Relaxed crystal structures

CoMnO(AsO4) (C2/c), relaxed in r2SCAN:
{"group": "C2/c", "cell": {"a": 8.141, "b": 7.602, "c": 7.079, "beta": 120.03}, "sites": [["Mn", "4a", 0, 0, 0], ["Co", "4d", 0.25, 0.25, 0.5], ["As", "4e", 0, 0.6187, 0.25], ["O", "4e", 0, 0.0947, 0.25], ["O", "8f", 0.9614, 0.2491, 0.9164], ["O", "8f", 0.6951, 0.006, 0.8796]]}

Co2GeO4 (Fd-3m), relaxed in PBE:
{"group": "Fd-3m", "origin": 2, "cell": {"a": 8.36}, "sites": [["Ge", "8a", 0.125, 0.125, 0.125], ["Co", "16d", 0.5, 0.5, 0.5], ["O", "32e", 0.2496, 0.2496, 0.2496]]}
